Relaxed surfaces of Cu3Sn (Pmmn)

Miller indices refer to the conventional cell with roughly a = 4.3 Å, b = 5.4 Å, c = 4.8 Å. A slab's termination, or an adsorbate's site, needn't be the most stable one. Unless it was free, the lattice is the bulk crystal's, which may come from another functional.

A (001) slab with Cl added as an adsorbate (ClCu24Sn8), relaxed in RPBE with the first 16 atoms held:
33
Lattice="4.3714 5.601 0 -4.3714 5.601 0 0 0 22.6309" pbc="T T F"
Sn 1.093 1.4 5.849
Sn 1.093 7.001 5.849
Cu -3.279 4.201 6.344
Cu 1.093 4.201 6.344
Cu -1.093 2.784 6.833
Cu -1.093 5.618 6.833
Cu 3.279 5.618 6.833
Cu -1.093 8.385 6.833
Cu 1.093 2.72 8.415
Cu -3.279 5.681 8.415
Cu 1.093 5.681 8.415
Cu 1.093 8.321 8.415
Cu -1.093 1.4 9.11
Cu -1.093 7.001 9.11
Sn -1.093 4.201 9.215
Sn 3.279 4.201 9.215
Sn 1.093 1.4 10.932
Sn 1.093 7.001 10.932
Cu -3.275 4.201 10.987
Cu 1.089 4.201 10.987
Cu -1.093 2.886 11.725
Cu -1.093 5.515 11.725
Cu 3.279 5.524 11.697
Cu -1.093 8.478 11.697
Cu 1.107 2.844 13.305
Cu -3.293 5.557 13.305
Cu 1.107 5.557 13.305
Cu 1.078 8.445 13.305
Cu -1.093 7.01 13.771
Cu 3.279 6.992 13.771
Sn -1.093 4.201 14.303
Sn 3.279 4.201 14.376
Cl 3.279 4.201 16.805

A (001) slab with Cl added as an adsorbate (ClCu24Sn8), relaxed in RPBE with the first 16 atoms held:
33
Lattice="4.3714 5.601 0 -4.3714 5.601 0 0 0 22.6309" pbc="T T F"
Sn 1.093 1.4 5.849
Sn 1.093 7.001 5.849
Cu -3.279 4.201 6.344
Cu 1.093 4.201 6.344
Cu -1.093 2.784 6.833
Cu -1.093 5.618 6.833
Cu 3.279 5.618 6.833
Cu -1.093 8.385 6.833
Cu 1.093 2.72 8.415
Cu -3.279 5.681 8.415
Cu 1.093 5.681 8.415
Cu 1.093 8.321 8.415
Cu -1.093 1.4 9.11
Cu -1.093 7.001 9.11
Sn -1.093 4.201 9.215
Sn 3.279 4.201 9.215
Sn -3.267 6.999 10.916
Sn 1.081 6.999 10.916
Cu 1.097 4.194 10.974
Cu 1.088 9.795 10.974
Cu -1.093 2.859 11.598
Cu 3.279 5.484 11.691
Cu -1.093 5.575 11.825
Cu -1.093 8.423 11.843
Cu 1.087 2.865 13.279
Cu -3.288 5.558 13.261
Cu 1.102 5.558 13.261
Cu 1.099 8.466 13.279
Cu 3.279 6.995 13.725
Cu -1.093 7.072 14.041
Sn -1.093 4.159 14.241
Sn 3.279 4.26 14.333
Cl -1.093 6.103 16.182

A (001) slab with Cl added as an adsorbate (ClCu24Sn8), relaxed in RPBE with the first 16 atoms held:
33
Lattice="4.3714 5.601 0 -4.3714 5.601 0 0 0 22.6309" pbc="T T F"
Sn 1.093 1.4 5.849
Sn 1.093 7.001 5.849
Cu -3.279 4.201 6.344
Cu 1.093 4.201 6.344
Cu -1.093 2.784 6.833
Cu -1.093 5.618 6.833
Cu 3.279 5.618 6.833
Cu -1.093 8.385 6.833
Cu 1.093 2.72 8.415
Cu -3.279 5.681 8.415
Cu 1.093 5.681 8.415
Cu 1.093 8.321 8.415
Cu -1.093 1.4 9.11
Cu -1.093 7.001 9.11
Sn -1.093 4.201 9.215
Sn 3.279 4.201 9.215
Sn -3.271 7.001 10.913
Sn 1.085 7.001 10.913
Cu -3.279 4.201 10.969
Cu 1.093 4.201 10.969
Cu -1.093 2.891 11.643
Cu 3.279 5.51 11.643
Cu -1.093 5.574 11.813
Cu -1.093 8.428 11.813
Cu 1.09 2.86 13.259
Cu -3.281 5.541 13.259
Cu 1.095 5.541 13.259
Cu 1.095 8.461 13.259
Cu -1.093 1.4 13.701
Cu -1.093 7.001 13.997
Sn -1.093 4.145 14.271
Sn 3.279 4.257 14.271
Cl -1.093 7.001 16.235

A (001) slab with F added as an adsorbate (Cu24FSn8), relaxed in r2SCAN with the first 16 atoms held:
33
Lattice="4.2876 5.4601 0 -4.2876 5.4601 0 0 0 22.352" pbc="T T F"
Sn 1.072 1.365 5.865
Sn 1.072 6.825 5.865
Cu -3.216 4.095 6.33
Cu 1.072 4.095 6.33
Cu -1.072 2.711 6.789
Cu -1.072 5.479 6.789
Cu 3.216 5.479 6.789
Cu -1.072 8.171 6.789
Cu 1.072 2.651 8.347
Cu -3.216 5.539 8.347
Cu 1.072 5.539 8.347
Cu 1.072 8.111 8.347
Cu -1.072 1.365 9.02
Cu -1.072 6.825 9.02
Sn -1.072 4.095 9.077
Sn 3.216 4.095 9.077
Sn 1.067 1.362 10.793
Cu 1.073 4.093 10.799
Sn 1.077 6.822 10.793
Cu 1.07 9.553 10.799
Cu -1.072 2.812 11.488
Cu -1.072 5.383 11.489
Cu 3.216 5.371 11.511
Cu -1.072 8.259 11.492
Cu 1.087 2.772 13.07
Cu -3.23 5.415 13.071
Cu 1.086 5.415 13.071
Cu 1.057 8.232 13.07
Cu -1.072 6.828 13.5
Cu 3.216 6.823 13.496
Sn -1.072 4.094 13.954
Sn -1.072 9.55 14.069
F 3.216 4.136 16.02

A (001) slab with F added as an adsorbate (Cu24FSn8), relaxed in r2SCAN with the first 16 atoms held:
33
Lattice="4.2876 5.4601 0 -4.2876 5.4601 0 0 0 22.352" pbc="T T F"
Sn 1.072 1.365 5.865
Sn 1.072 6.825 5.865
Cu -3.216 4.095 6.33
Cu 1.072 4.095 6.33
Cu -1.072 2.711 6.789
Cu -1.072 5.479 6.789
Cu 3.216 5.479 6.789
Cu -1.072 8.171 6.789
Cu 1.072 2.651 8.347
Cu -3.216 5.539 8.347
Cu 1.072 5.539 8.347
Cu 1.072 8.111 8.347
Cu -1.072 1.365 9.02
Cu -1.072 6.825 9.02
Sn -1.072 4.095 9.077
Sn 3.216 4.095 9.077
Sn 1.066 1.365 10.748
Cu 1.069 4.116 10.816
Sn 1.071 6.825 10.76
Cu 1.069 9.534 10.816
Cu -1.074 2.804 11.49
Cu -1.081 5.415 11.523
Cu 3.214 5.386 11.49
Cu -1.081 8.235 11.523
Cu 1.053 2.89 12.979
Cu -3.235 5.3 12.979
Cu 1.042 5.468 13.087
Cu 1.042 8.183 13.087
Cu 3.151 6.825 13.513
Cu -1.018 6.825 13.632
Sn -1.086 4.065 13.972
Sn 3.201 4.125 13.972
F -2.982 6.825 14.424

A (001) slab with F added as an adsorbate (Cu24FSn8), relaxed in r2SCAN with the first 16 atoms held:
33
Lattice="4.2876 5.4601 0 -4.2876 5.4601 0 0 0 22.352" pbc="T T F"
Sn 1.072 1.365 5.865
Sn 1.072 6.825 5.865
Cu -3.216 4.095 6.33
Cu 1.072 4.095 6.33
Cu -1.072 2.711 6.789
Cu -1.072 5.479 6.789
Cu 3.216 5.479 6.789
Cu -1.072 8.171 6.789
Cu 1.072 2.651 8.347
Cu -3.216 5.539 8.347
Cu 1.072 5.539 8.347
Cu 1.072 8.111 8.347
Cu -1.072 1.365 9.02
Cu -1.072 6.825 9.02
Sn -1.072 4.095 9.077
Sn 3.216 4.095 9.077
Cu -3.216 4.103 10.792
Cu 1.072 4.103 10.792
Sn -3.194 6.827 10.78
Sn 1.05 6.827 10.78
Cu 3.216 5.431 11.395
Cu -1.072 2.816 11.478
Cu -1.072 5.403 11.59
Cu -1.072 8.263 11.633
Cu 1.058 2.773 13.022
Cu 1.085 8.233 13.022
Cu -3.217 5.398 13.06
Cu 1.073 5.398 13.06
Cu -1.072 1.371 13.493
Cu -1.072 6.744 13.692
Sn -1.072 4.042 14.021
Sn 3.216 4.152 13.962
F -1.072 8.046 15.36
